Relaxed structures from a DFT study of As on C's site next to O on C's site in C (Fd-3m)

They can include metastable forms and reference structures, such as a clean host or a free molecule. Learned potentials proposed many of the starting structures, and made any amorphous part.

A periodic cell (AsC254O, charge +2, net moment 1 μB), relaxed in HSE06:
256
Lattice="-7.0913 7.0913 7.0913 7.0913 -7.0913 7.0913 7.0913 7.0913 -7.0913" pbc="T T T"
C 7.911 6.066 -4.387
C 6.16 7.982 -4.384
C 5.314 5.311 -3.547
C 8.863 5.281 -3.528
C 5.29 8.867 -3.513
C 4.431 4.43 -2.659
C 6.206 6.193 -2.657
C 7.973 4.409 -2.645
C 4.419 7.976 -2.646
C 7.091 1.769 -1.77
C 5.326 3.548 -1.776
C 8.865 3.536 -1.767
C 3.549 5.326 -1.777
C 7.095 5.313 -1.769
C 5.321 7.093 -1.773
C 3.539 8.859 -1.768
C 6.205 0.886 -0.883
C 9.748 0.886 -0.885
C 4.447 2.667 -0.891
C 7.978 2.655 -0.883
C 11.52 2.661 -0.887
C 2.667 4.449 -0.891
C 6.209 4.433 -0.885
C 4.437 6.208 -0.888
C 2.656 7.974 -0.885
C 4.433 9.742 -0.886
C 2.663 11.488 -0.911
C 1.937 1.895 -0.108
C 3.544 0.001 0.009
C 7.091 0.002 0.004
C 5.322 1.776 0
C 8.863 1.771 0.002
C 12.401 1.769 0.003
C 7.095 3.545 0
C 0.005 3.558 0.005
C 3.582 3.587 -0.005
C 1.776 5.327 -0.003
C 5.33 5.33 -0.001
C 0 7.09 0
C 3.548 7.092 -0.002
C 1.771 8.855 -0.001
C 3.548 10.619 -0.004
C 1.768 12.347 -0.038
C 6.205 -0.886 0.888
C 9.746 -0.886 0.89
As 0.898 0.897 0.898
C 4.435 0.892 0.899
C 7.977 0.887 0.888
C 11.514 0.885 0.888
C 2.72 2.725 0.883
C 6.21 2.663 0.888
C 9.748 2.66 0.885
C 0.889 4.447 0.889
C 7.98 4.433 0.885
C 4.454 4.456 0.885
C 2.661 6.21 0.886
C 6.212 6.211 0.885
C 0.886 7.973 0.886
C 4.435 7.976 0.885
C 2.66 9.737 0.884
C 0.878 11.484 0.878
O 1.748 -0.358 1.748
C 7.09 -1.773 1.774
C 5.32 0.002 1.775
C 8.862 0 1.773
C 12.394 -0.004 1.774
C 3.582 1.822 1.782
C 7.093 1.772 1.771
C 10.631 1.774 1.774
C 8.864 3.545 1.77
C 1.777 3.572 1.777
C 5.339 3.566 1.771
C -0.003 5.327 1.776
C 3.551 5.329 1.772
C 7.098 5.323 1.77
C 1.772 7.092 1.772
C 5.321 7.093 1.771
C -0.001 8.855 1.771
C 3.547 8.858 1.772
C 1.771 10.614 1.771
C -0.038 12.347 1.768
C -0.108 1.895 1.937
C 6.202 -2.659 2.658
C 4.426 -0.877 2.653
C 7.976 -0.885 2.657
C 11.515 -0.892 2.662
C 6.207 0.888 2.66
C 9.747 0.884 2.658
C 0.883 2.725 2.72
C 4.467 2.698 2.667
C 7.978 2.655 2.654
C 11.512 2.662 2.665
C -0.892 4.449 2.668
C 2.665 4.449 2.666
C 6.216 4.44 2.656
C 9.749 4.431 2.656
C 0.885 6.21 2.662
C 4.434 6.21 2.657
C -0.885 7.974 2.657
C 2.657 7.975 2.657
C 0.884 9.737 2.66
C 4.434 9.745 2.658
C -0.911 11.488 2.663
C 2.658 11.499 2.658
C 2.809 1.093 2.81
C 7.091 -3.544 3.543
C 5.313 -1.771 3.544
C 8.863 -1.769 3.541
C 0.009 0.001 3.544
C 7.091 -0.001 3.545
C 10.632 0 3.547
C 5.33 1.78 3.549
C 8.862 1.768 3.542
C 7.095 3.539 3.536
C 10.631 3.545 3.547
C -1.778 5.326 3.549
C 5.32 5.321 3.54
C 8.864 5.314 3.539
C -0.002 7.092 3.548
C 3.541 7.092 3.541
C 7.091 7.089 3.539
C -1.768 8.859 3.539
C 1.772 8.858 3.547
C 5.318 8.861 3.543
C -0.004 10.619 3.548
C 3.548 10.627 3.548
C 3.551 0.025 3.551
C 1.781 1.822 3.582
C -0.005 3.587 3.582
C 3.554 3.565 3.554
C 1.771 5.329 3.552
C 4.43 -2.659 4.43
C 7.977 -2.649 4.422
C 2.653 -0.877 4.426
C 6.203 -0.885 4.431
C 9.749 -0.885 4.43
C 0.899 0.892 4.435
C 4.45 0.894 4.45
C 7.977 0.883 4.43
C 9.748 2.649 4.427
C -0.891 2.667 4.447
C 6.21 2.658 4.432
C -2.66 4.43 4.431
C 4.435 4.441 4.435
C 7.978 4.414 4.414
C -0.888 6.208 4.438
C 2.657 6.21 4.434
C 6.202 6.2 4.419
C -2.646 7.976 4.419
C 0.885 7.976 4.435
C 4.421 7.976 4.421
C -0.886 9.742 4.433
C 2.658 9.745 4.434
C 2.666 2.698 4.467
C 0.885 4.456 4.454
C 5.319 -3.546 5.319
C 8.872 -3.523 5.298
C 3.544 -1.771 5.314
C 7.091 -1.771 5.316
C 1.774 0.002 5.32
C 5.325 0.001 5.325
C 8.863 -0.001 5.317
C 0 1.776 5.322
C 3.549 1.78 5.33
C 7.092 1.767 5.317
C -1.776 3.548 5.326
C 5.316 3.539 5.316
C 8.861 3.525 5.304
C 1.771 3.566 5.339
C -3.547 5.311 5.314
C -0.002 5.33 5.331
C 3.539 5.321 5.32
C 7.086 5.286 5.286
C -1.773 7.093 5.321
C 1.771 7.093 5.322
C 5.294 7.085 5.294
C -3.514 8.867 5.29
C 3.543 8.861 5.318
C 7.987 -4.399 6.177
C 2.658 -2.659 6.203
C 6.203 -2.656 6.203
C 0.888 -0.886 6.205
C 4.431 -0.885 6.203
C 7.977 -0.884 6.203
C -0.883 0.886 6.205
C 2.66 0.888 6.208
C 6.207 0.884 6.207
C 7.977 2.646 6.2
C 0.887 2.663 6.21
C 4.431 2.658 6.211
C -0.885 4.433 6.209
C 2.656 4.44 6.216
C 6.198 4.415 6.198
C -2.658 6.193 6.206
C 0.884 6.211 6.213
C 4.419 6.2 6.202
C 7.972 6.152 6.155
C -4.384 7.982 6.16
C 6.168 7.965 6.168
C 6.976 6.953 6.977
C 3.543 -3.544 7.091
C 1.774 -1.773 7.09
C 5.316 -1.77 7.091
C 0.004 0.002 7.091
C 3.544 -0.001 7.091
C -1.77 1.769 7.091
C 1.771 1.772 7.093
C 5.316 1.767 7.092
C -0.001 3.545 7.095
C 3.536 3.539 7.095
C 7.083 3.524 7.083
C -1.769 5.313 7.095
C 1.77 5.323 7.098
C 5.286 5.286 7.086
C 3.539 7.089 7.091
C -4.387 6.066 7.911
C 6.176 -4.399 7.987
C 4.422 -2.649 7.977
C 2.657 -0.885 7.976
C 6.203 -0.884 7.977
C 0.888 0.887 7.977
C 4.43 0.883 7.977
C 6.199 2.646 7.977
C -0.883 2.655 7.978
C 2.654 2.655 7.979
C -2.645 4.409 7.973
C 0.885 4.433 7.98
C 4.414 4.414 7.979
C 6.155 6.152 7.972
C 5.298 -3.523 8.872
C 3.54 -1.769 8.863
C 1.773 0 8.862
C 5.317 -0.001 8.863
C 0.002 1.771 8.863
C 3.541 1.768 8.863
C -1.767 3.536 8.865
C 1.77 3.545 8.864
C 5.304 3.525 8.862
C -3.528 5.281 8.863
C 3.539 5.314 8.864
C 0.89 -0.886 9.746
C 4.43 -0.885 9.749
C -0.885 0.886 9.748
C 2.658 0.884 9.747
C 4.426 2.649 9.748
C 0.885 2.66 9.748
C 2.656 4.431 9.749
C 3.547 0 10.632
C 1.774 1.774 10.631
C 3.547 3.545 10.631
C 2.662 -0.892 11.515
C 0.887 0.885 11.514
C -0.888 2.661 11.52
C 2.664 2.662 11.513
C 1.774 -0.004 12.394
C 0.003 1.769 12.401

A periodic cell (AsC254O, charge +1), relaxed in r2SCAN:
256
Lattice="-7.1195 7.1195 7.1195 7.1195 -7.1195 7.1195 7.1195 7.1195 -7.1195" pbc="T T T"
C 6.227 6.226 -6.226
C 8.009 6.228 -4.452
C 4.444 6.221 -4.445
C 6.205 7.988 -4.448
C 3.565 3.563 -3.558
C 5.351 5.336 -3.565
C 8.898 5.339 -3.564
C 7.117 7.115 -3.561
C 5.327 8.893 -3.553
C 3.554 7.112 -3.549
C 2.676 2.675 -2.665
C 4.476 4.447 -2.681
C 8.014 4.448 -2.675
C 2.666 6.215 -2.655
C 6.237 6.227 -2.671
C 4.445 8.002 -2.662
C 2.666 9.782 -2.663
C 10.674 1.779 -1.78
C 1.792 3.578 -1.756
C 5.374 3.55 -1.796
C 8.901 3.558 -1.784
C 3.604 5.331 -1.785
C 7.129 5.338 -1.783
C 5.353 7.119 -1.779
C 3.554 8.889 -1.772
C 1.78 10.676 -1.776
C 9.788 0.894 -0.882
C 13.348 0.889 -0.887
C 4.524 2.633 -0.915
C 0.903 2.668 -0.885
C 8.018 2.667 -0.891
C 11.555 2.667 -0.892
C 2.815 4.393 -0.89
C 6.251 4.446 -0.894
C 9.786 4.45 -0.893
C 4.481 6.23 -0.889
C 2.666 7.995 -0.875
C 4.444 9.785 -0.88
C 2.668 11.565 -0.887
O 0.974 5.426 -0.086
C 10.675 -0.003 0.004
C 1.799 1.739 -0.037
C 5.376 1.756 -0.007
C 8.902 1.78 0.004
C 12.432 1.763 -0.007
C 3.682 3.488 -0.042
C 7.133 3.557 -0.001
C 10.67 3.559 0
C 5.371 5.337 0.003
C 3.604 7.125 0.009
C 1.778 8.895 0
C 0 10.68 0.003
C 3.557 10.675 0.003
C 1.779 12.456 0
C -0.001 14.236 0.001
C 2.182 5.125 0.215
C 2.782 2.572 0.777
C 9.787 -0.892 0.895
C 0.89 0.882 0.889
C 4.473 0.871 0.882
C 8.015 0.886 0.892
C 11.557 0.882 0.896
C 6.252 2.661 0.889
C 9.786 2.668 0.894
C 4.513 4.435 0.905
C 8.017 4.449 0.891
C 2.815 6.231 0.947
C 6.251 6.234 0.895
C 0.882 8.003 0.868
C 4.476 8.021 0.894
C 2.669 9.786 0.89
C 0.891 11.567 0.889
As 1.623 3.804 1.536
C 10.676 -1.782 1.785
C 1.778 -0.002 1.775
C 5.344 -0.008 1.773
C 8.899 -0.003 1.783
C 12.445 -0.013 1.785
C -0.041 1.748 1.788
C 3.581 1.763 1.767
C 7.128 1.777 1.779
C 10.672 1.775 1.785
C 5.372 3.553 1.787
C 8.901 3.558 1.782
C 7.133 5.341 1.784
C 1.792 7.096 1.762
C 5.374 7.136 1.79
C -0.001 8.895 1.774
C 3.565 8.898 1.778
C -1.78 10.681 1.78
C 1.78 10.675 1.776
C 0.002 12.457 1.778
C -0.098 5.401 1.873
C 3.682 5.382 1.852
C 6.223 -2.667 2.667
C 9.789 -2.669 2.674
C 4.431 -0.89 2.651
C 8.006 -0.889 2.67
C 2.662 0.896 2.657
C 6.227 0.893 2.662
C 9.785 0.884 2.677
C 0.775 2.617 2.723
C 4.459 2.675 2.665
C 8.013 2.668 2.672
C 11.559 2.665 2.675
C 9.786 4.446 2.672
C -0.916 4.452 2.683
C 6.252 4.451 2.679
C 0.903 6.225 2.672
C 4.524 6.256 2.708
C -0.892 8.009 2.666
C 2.676 8.005 2.665
C -2.669 9.791 2.669
C 0.893 9.785 2.663
C -0.884 11.568 2.665
C 2.666 11.568 2.664
C 2.782 4.564 2.768
C 5.305 -1.775 3.531
C 3.546 0.007 3.549
C 7.104 0.004 3.546
C 7.119 -3.554 3.564
C 8.897 -1.779 3.565
C 1.769 1.788 3.552
C 5.336 1.785 3.556
C 8.895 1.778 3.563
C -0.041 3.552 3.592
C 3.581 3.573 3.577
C 7.128 3.561 3.563
C 10.672 3.555 3.565
C -1.807 5.347 3.577
C 5.376 5.347 3.584
C 1.8 5.377 3.601
C -0.007 7.128 3.566
C 3.577 7.129 3.57
C -1.776 8.9 3.556
C 1.783 8.895 3.553
C 0.009 10.676 3.551
C 3.553 10.677 3.553
C 4.432 -2.667 4.439
C 2.663 -0.886 4.444
C 6.167 -0.879 4.397
C 4.429 0.901 4.439
C 7.996 0.895 4.446
C 2.662 2.683 4.445
C 6.227 2.679 4.447
C -2.664 8.004 4.442
C -0.871 9.786 4.438
C 2.669 9.787 4.445
C 6.227 -4.445 4.45
C 8.001 -2.647 4.456
C 0.886 0.89 4.451
C -0.915 2.669 4.472
C -2.682 4.445 4.459
C 8.015 4.448 4.454
C 0.89 4.451 4.459
C 4.473 4.458 4.47
C -0.891 6.227 4.451
C 6.25 6.232 4.465
C 2.679 6.255 4.479
C 0.898 8.01 4.45
C 4.456 8.018 4.456
C 5.312 -3.566 5.328
C 3.549 -1.778 5.334
C 7.02 -1.749 5.255
C 1.777 0.003 5.338
C 5.304 0.017 5.323
C 8.881 -0.006 5.346
C -0.002 1.782 5.345
C 3.546 1.791 5.333
C 7.104 1.794 5.336
C 1.778 3.566 5.343
C 5.344 3.568 5.349
C -3.564 5.336 5.343
C -0.001 5.339 5.344
C 7.129 5.339 5.348
C -1.776 7.116 5.341
C 5.344 7.119 5.344
C -3.543 8.89 5.331
C 0.01 8.896 5.337
C -1.794 3.556 5.353
C 3.566 5.347 5.352
C 1.784 7.13 5.353
C 7.8 -0.775 6.116
C 6.201 -2.671 6.219
C 0.894 -0.888 6.229
C 4.435 -0.884 6.224
C -0.882 0.892 6.233
C 2.663 0.896 6.226
C 6.167 0.943 6.22
C 0.889 2.673 6.232
C 4.431 2.689 6.23
C 8.006 2.67 6.229
C -0.892 4.447 6.233
C 2.668 4.457 6.235
C 6.234 4.451 6.236
C -6.226 6.226 6.231
C -2.666 6.221 6.228
C 0.894 6.228 6.234
C 4.453 6.232 6.238
C -4.44 7.981 6.205
C -0.87 7.995 6.228
C 7.021 -3.653 7.057
C 1.781 -1.779 7.119
C 5.319 -1.78 7.12
C 0.01 0.003 7.121
C 3.549 0.006 7.118
C 7.02 0.085 7.089
C -1.769 1.786 7.124
C 1.779 1.785 7.121
C 5.305 1.809 7.116
C 0.002 3.562 7.122
C 3.551 3.57 7.121
C -1.779 5.335 7.12
C 1.779 5.341 7.123
C 5.341 5.34 7.125
C -3.553 7.108 7.113
C 0.009 7.111 7.12
C 6.204 -4.462 8.008
C 4.437 -2.669 8.01
C 2.666 -0.887 8.01
C 6.201 -0.879 8.012
C 0.895 0.896 8.012
C 4.432 0.902 8.008
C -0.884 2.675 8.011
C 2.666 2.676 8.012
C 6.223 2.674 8.007
C -2.672 4.447 8.008
C 0.891 4.451 8.012
C 4.448 4.452 8.012
C -4.452 6.225 8.003
C -0.885 6.223 8.009
C 5.318 -3.56 8.9
C 3.55 -1.779 8.901
C 1.781 0.005 8.902
C 5.312 0.012 8.906
C 0.009 1.789 8.904
C 3.553 1.787 8.902
C -1.78 3.56 8.898
C 1.78 3.564 8.904
C -3.568 5.338 8.89
C 0 5.338 8.9
C 0.898 -0.888 9.792
C 4.435 -0.888 9.793
C -0.871 0.902 9.794
C 2.669 0.895 9.792
C -2.669 2.671 9.789
C 0.893 2.678 9.794
C 1.782 -1.783 10.68
C 0.01 0.004 10.684
C 3.554 0 10.68
C -1.776 1.784 10.679
C 1.783 1.787 10.685
C 2.669 -0.897 11.566
C 0.898 0.89 11.569
C 1.784 -0.012 12.45
C -0.007 1.774 12.451

A periodic cell (AsC254O, charge +1), relaxed in HSE06:
256
Lattice="-7.0913 7.0913 7.0913 7.0913 -7.0913 7.0913 7.0913 7.0913 -7.0913" pbc="T T T"
C 5.316 7.089 -5.314
C 7.919 5.991 -4.391
C 4.43 6.201 -4.43
C 6.173 7.99 -4.394
C 8.854 5.24 -3.509
C 5.315 5.306 -3.549
C 5.297 8.868 -3.517
C 4.431 4.432 -2.66
C 6.216 6.192 -2.667
C 4.424 7.976 -2.651
C 7.973 4.387 -2.634
C 7.089 1.765 -1.766
C 10.643 1.766 -1.764
C 5.326 3.548 -1.776
C 8.864 3.523 -1.759
C 3.55 5.331 -1.782
C 7.097 5.309 -1.77
C 5.327 7.092 -1.78
C 3.541 8.855 -1.773
C 6.2 0.886 -0.878
C 9.753 0.885 -0.879
C 7.978 2.648 -0.877
C 4.445 2.673 -0.891
C 6.21 4.434 -0.886
C 9.748 4.431 -0.891
C 2.669 4.46 -0.898
C 4.442 6.211 -0.893
C 2.657 7.972 -0.889
C 4.435 9.736 -0.889
C 2.663 11.466 -0.924
C 1.924 1.915 -0.106
C 1.778 12.307 -0.059
C 3.527 -0.003 0.025
C 7.088 0.003 0.008
C 10.639 -0.001 0.006
C 5.316 1.779 0.002
C 8.864 1.769 0.007
C 7.094 3.545 0.001
C 0.005 3.563 0.005
C 3.586 3.609 -0.014
C 1.774 5.335 -0.006
C 5.335 5.336 -0.003
C 3.551 7.093 -0.004
C 1.77 8.849 -0.005
C 3.552 10.605 -0.009
C 6.199 -0.885 0.889
C 9.75 -0.884 0.892
C 4.422 0.902 0.903
C 7.976 0.887 0.891
C 11.525 0.886 0.891
C 6.207 2.666 0.889
C 9.751 2.66 0.887
C 2.73 2.76 0.862
C 7.981 4.434 0.885
C 0.886 4.458 0.887
C 4.458 4.468 0.883
C 2.663 6.214 0.884
C 6.217 6.214 0.884
C 0.882 7.971 0.882
C 4.439 7.974 0.885
C 2.662 9.726 0.883
C 0.872 11.458 0.873
As 1.116 0.912 1.116
O 1.729 -0.624 1.729
C 7.087 -1.772 1.774
C 5.308 0.005 1.771
C 8.862 0 1.773
C 7.089 1.774 1.772
C 10.636 1.774 1.774
C 3.581 1.868 1.775
C 8.864 3.546 1.771
C 1.775 3.594 1.775
C 5.34 3.576 1.772
C -0.006 5.335 1.774
C 3.555 5.338 1.773
C 7.101 5.326 1.772
C 1.772 7.093 1.772
C 5.327 7.094 1.773
C -0.005 8.849 1.77
C 3.551 8.852 1.774
C 1.771 10.598 1.771
C -0.059 12.307 1.778
C -0.106 1.915 1.924
C 4.406 -0.881 2.636
C 2.649 1.113 2.649
C 9.748 -2.659 2.658
C 7.974 -0.884 2.656
C 6.198 0.89 2.657
C 9.749 0.884 2.655
C 4.462 2.71 2.66
C 7.977 2.657 2.654
C 11.516 2.664 2.663
C 0.861 2.76 2.73
C 6.218 4.446 2.658
C -0.898 4.46 2.669
C 2.666 4.46 2.666
C 0.884 6.214 2.663
C 4.439 6.214 2.662
C -0.89 7.972 2.657
C 2.662 7.973 2.662
C 0.882 9.726 2.662
C 4.44 9.735 2.662
C -0.924 11.466 2.663
C 2.664 11.472 2.664
C 7.091 -3.543 3.546
C 5.303 -1.769 3.539
C 8.862 -1.767 3.539
C 0.025 -0.003 3.527
C 3.483 0.033 3.483
C 7.084 0 3.54
C 10.635 0 3.543
C 5.315 1.784 3.538
C 8.862 1.765 3.537
C 7.092 3.543 3.538
C 10.632 3.545 3.545
C 5.325 5.327 3.547
C 8.864 5.315 3.543
C -1.773 8.855 3.541
C 1.775 1.868 3.581
C -0.014 3.608 3.586
C 3.554 3.576 3.554
C -1.782 5.331 3.55
C 1.773 5.338 3.555
C -0.004 7.093 3.551
C 3.55 7.094 3.551
C 1.773 8.852 3.551
C -0.009 10.605 3.552
C 3.551 10.612 3.552
C 6.21 -4.433 4.438
C 4.428 -2.662 4.428
C 7.977 -2.646 4.421
C 2.635 -0.881 4.406
C 6.192 -0.884 4.422
C 9.75 -0.882 4.425
C 0.903 0.902 4.422
C 4.406 0.898 4.406
C 7.973 0.882 4.424
C 9.748 2.643 4.42
C -0.891 2.673 4.445
C 6.203 2.658 4.428
C -2.66 4.432 4.431
C 4.437 4.447 4.437
C 7.979 4.417 4.421
C -4.431 6.201 4.431
C -0.893 6.211 4.442
C 2.662 6.214 4.44
C 6.212 6.204 4.433
C -2.651 7.976 4.424
C 0.885 7.973 4.439
C 4.438 7.975 4.438
C -0.889 9.736 4.436
C 2.662 9.735 4.44
C 2.659 2.71 4.462
C 0.883 4.468 4.459
C 7.105 -5.319 5.327
C 5.32 -3.546 5.32
C 8.87 -3.517 5.3
C 3.538 -1.769 5.303
C 7.085 -1.767 5.312
C 1.771 0.005 5.308
C 5.3 0.002 5.3
C 8.861 0 5.312
C 0.002 1.779 5.316
C 3.537 1.784 5.315
C 7.085 1.764 5.309
C -1.776 3.548 5.326
C 5.316 3.543 5.316
C 8.862 3.513 5.296
C 1.772 3.576 5.34
C -3.55 5.306 5.315
C -0.003 5.336 5.335
C 3.547 5.327 5.326
C 7.094 5.296 5.305
C -5.314 7.089 5.316
C -1.78 7.092 5.328
C 1.773 7.094 5.327
C 5.324 7.089 5.324
C -3.517 8.868 5.297
C 6.217 -6.214 6.217
C 4.438 -4.433 6.21
C 7.993 -4.395 6.186
C 6.203 -2.653 6.203
C 0.889 -0.885 6.199
C 4.422 -0.884 6.192
C 7.973 -0.881 6.198
C -0.878 0.886 6.2
C 2.657 0.89 6.198
C 6.192 0.883 6.192
C 7.973 2.637 6.193
C 0.889 2.666 6.207
C 4.428 2.658 6.203
C -0.886 4.434 6.21
C 2.657 4.446 6.218
C 6.202 4.417 6.202
C -2.667 6.192 6.216
C 0.884 6.214 6.217
C 4.433 6.204 6.212
C 7.986 6.162 6.187
C -4.394 7.99 6.174
C 5.327 -5.319 7.105
C 3.546 -3.543 7.091
C 1.774 -1.772 7.087
C 5.312 -1.767 7.086
C 0.007 0.003 7.088
C 3.54 0 7.084
C 7.083 0 7.083
C -1.766 1.766 7.089
C 1.772 1.774 7.089
C 5.309 1.764 7.085
C 0.001 3.545 7.095
C 3.538 3.543 7.093
C 7.08 3.51 7.08
C -1.771 5.309 7.097
C 1.772 5.326 7.101
C 5.305 5.296 7.094
C 7.068 7 7.068
C -4.391 5.991 7.919
C 6.186 -4.395 7.993
C 4.421 -2.646 7.977
C 2.656 -0.884 7.974
C 6.197 -0.881 7.973
C 0.891 0.887 7.976
C 4.424 0.882 7.973
C -0.877 2.648 7.978
C 6.193 2.637 7.973
C 2.654 2.657 7.977
C -2.634 4.387 7.973
C 0.885 4.434 7.981
C 4.42 4.417 7.979
C 6.187 6.162 7.986
C 5.299 -3.517 8.87
C 3.538 -1.767 8.862
C 1.773 0 8.862
C 5.312 0 8.861
C 0.007 1.769 8.864
C 3.537 1.765 8.862
C -1.759 3.523 8.864
C 1.771 3.546 8.864
C 5.296 3.513 8.862
C -3.509 5.24 8.855
C 3.543 5.315 8.864
C 2.657 -2.659 9.748
C 0.891 -0.884 9.75
C 4.425 -0.882 9.75
C 2.655 0.884 9.749
C 4.42 2.643 9.748
C -0.891 4.431 9.748
C -0.879 0.885 9.753
C 0.886 2.66 9.751
C 0.006 -0.001 10.639
C 3.543 0 10.635
C -1.765 1.766 10.643
C 1.774 1.774 10.637
C 3.545 3.545 10.632
C 0.891 0.886 11.526
C 2.663 2.664 11.517
